Relaxed surfaces of PbHgPd2 (Fm-3m)

Miller indices refer to the conventional cell with roughly a = 6.7 Å. A slab's termination, or an adsorbate's site, needn't be the most stable one. Unless it was free, the lattice is the bulk crystal's, which may come from another functional.

A (110) slab (7 Hg, 7 Pb and 14 Pd atoms), relaxed in r2SCAN+rVV10:
28
Lattice="4.708 0 0 0 6.6581 0 0 0 28.544" pbc="T T F"
Pb 0 0 6.967
Hg 0 3.329 7.118
Pd 2.354 1.626 7.382
Pd 2.354 5.032 7.382
Pd 0 1.566 9.528
Pd 0 5.092 9.528
Hg 2.354 0 9.612
Pb 2.354 3.329 9.557
Hg 0 3.329 11.85
Pb 0 0 11.935
Pd 2.354 1.678 11.931
Pd 2.354 4.98 11.931
Hg 2.354 0 14.272
Pd 0 1.713 14.272
Pb 2.354 3.329 14.272
Pd 0 4.945 14.272
Pb 0 0 16.609
Pd 2.354 1.678 16.613
Pd 2.354 4.98 16.613
Hg 0 3.329 16.694
Hg 2.354 0 18.932
Pd 0 1.566 19.016
Pb 2.354 3.329 18.987
Pd 0 5.092 19.016
Pd 2.354 1.626 21.162
Pd 2.354 5.032 21.162
Hg 0 3.329 21.426
Pb 0 0 21.577

A (331) slab (14 Hg, 14 Pb and 28 Pd atoms), relaxed in r2SCAN+rVV10 with the first 22 atoms held:
56
Lattice="9.416 0 0 2.354 10.2608 0 0 0 25.1123" pbc="T T F"
Hg 2.354 0.54 10.647
Hg 7.062 0.54 10.647
Pd 2.354 9.181 11.029
Pd 7.062 9.181 11.029
Pb 4.708 7.561 11.411
Pb 9.416 7.561 11.411
Pd 2.354 5.94 11.792
Pd 7.062 5.94 11.792
Hg 4.708 4.32 12.174
Hg 9.416 4.32 12.174
Pd 2.354 2.7 12.556
Pd 7.062 2.7 12.556
Pb 4.708 1.08 12.938
Pb 9.416 1.08 12.938
Pd 4.708 9.721 13.32
Pd 9.416 9.721 13.32
Hg 2.354 8.101 13.702
Hg 7.062 8.101 13.702
Pd 4.708 6.481 14.084
Pd 9.416 6.481 14.084
Pb 2.354 4.86 14.465
Pb 7.062 4.86 14.465
Hg 4.7 3.26 7.601
Hg 9.415 3.256 7.591
Pd 7.058 4.671 7.608
Pb 2.36 10.23 8.12
Pb 7.053 10.253 8.132
Pd 2.344 1.641 8.172
Pd 7.069 1.623 8.169
Hg 7.062 7.136 8.8
Hg 2.34 7.048 8.911
Pd 4.68 8.702 8.872
Pd 9.435 8.73 8.864
Pd 4.769 5.555 9.464
Pd 9.34 5.553 9.467
Pb 2.351 3.91 9.759
Pb 7.056 3.755 10.029
Pd 4.663 2.107 10.307
Pd 9.457 2.099 10.297
Pd 9.326 3.164 14.845
Pd 4.801 3.165 14.855
Hg 2.349 1.626 15.068
Hg 7.074 1.425 15.371
Pd 2.421 10.121 15.7
Pd 7.004 10.142 15.68
Pd 2.361 6.95 16.242
Pd 7.074 6.964 16.234
Pb 9.422 8.61 16.237
Pb 4.717 8.546 16.297
Pd 2.371 3.704 16.926
Pd 7.076 3.728 16.931
Hg 4.721 5.36 16.921
Hg 9.426 5.371 16.894
Pd 2.364 0.764 17.534
Pb 4.744 2.152 17.587
Pb 9.407 2.162 17.59

A (211) slab (8 Hg, 8 Pb and 16 Pd atoms), relaxed in r2SCAN+rVV10:
32
Lattice="4.708 0 0 0 11.5322 0 0 0 23.9335" pbc="T T F"
Pb 0 11.334 7.104
Hg 0 5.521 7.214
Pd 0 2.777 7.565
Pd 0 8.559 7.604
Hg 2.354 1.621 8.286
Pb 2.354 7.422 8.381
Pd 2.354 10.281 8.522
Pd 2.354 4.442 8.601
Pd 0 0.948 9.877
Pb 0 3.824 10.045
Pd 0 6.789 10.066
Hg 0 9.636 10.064
Pd 2.354 2.774 11.241
Hg 2.354 5.73 11.247
Pd 2.354 8.521 11.2
Pb 2.354 11.463 11.165
Hg 0 1.958 12.687
Pd 0 4.914 12.693
Pd 0 10.7 12.734
Pb 0 7.757 12.769
Pd 2.354 0.899 13.868
Pb 2.354 3.864 13.888
Hg 2.354 9.584 13.87
Pd 2.354 6.741 14.057
Pd 0 3.247 15.332
Pd 0 8.939 15.412
Pb 0 0.266 15.552
Hg 0 6.067 15.648
Pd 2.354 10.661 16.33
Pd 2.354 4.911 16.368
Hg 2.354 2.167 16.72
Pb 2.354 7.886 16.829

A (111) slab (8 Hg, 8 Pb and 16 Pd atoms), relaxed in r2SCAN+rVV10 with the first 14 atoms held:
32
Lattice="4.708 0 0 0 8.1545 0 0 0 29.7962" pbc="T T F"
Hg 2.354 1.359 12.015
Hg 0 5.436 12.015
Pd 0 0 12.976
Pd 2.354 4.077 12.976
Pb 0 2.718 13.937
Pb 2.354 6.795 13.937
Pd 2.354 1.359 14.898
Pd 0 5.436 14.898
Hg 0 0 15.859
Hg 2.354 4.077 15.859
Pd 0 2.718 16.82
Pd 2.354 6.795 16.82
Pb 2.354 1.359 17.781
Pb 0 5.436 17.781
Pd 0 8.127 7.644
Hg 2.354 6.752 7.955
Hg 0 2.688 8.062
Pd 0 5.477 9.104
Pd 2.354 1.262 9.172
Pb 2.354 4.065 9.877
Pb 0 8.135 10.234
Pd 0 2.78 11.045
Pd 2.354 6.723 11.098
Pd 0 0.133 18.792
Pd 2.354 3.989 18.809
Hg 2.354 6.79 19.526
Hg 0 2.787 19.908
Pd 2.354 1.348 20.655
Pd 0 5.554 20.682
Pb 2.354 4.111 21.729
Pb 0 0.076 21.766
Pd 2.354 6.848 22.138
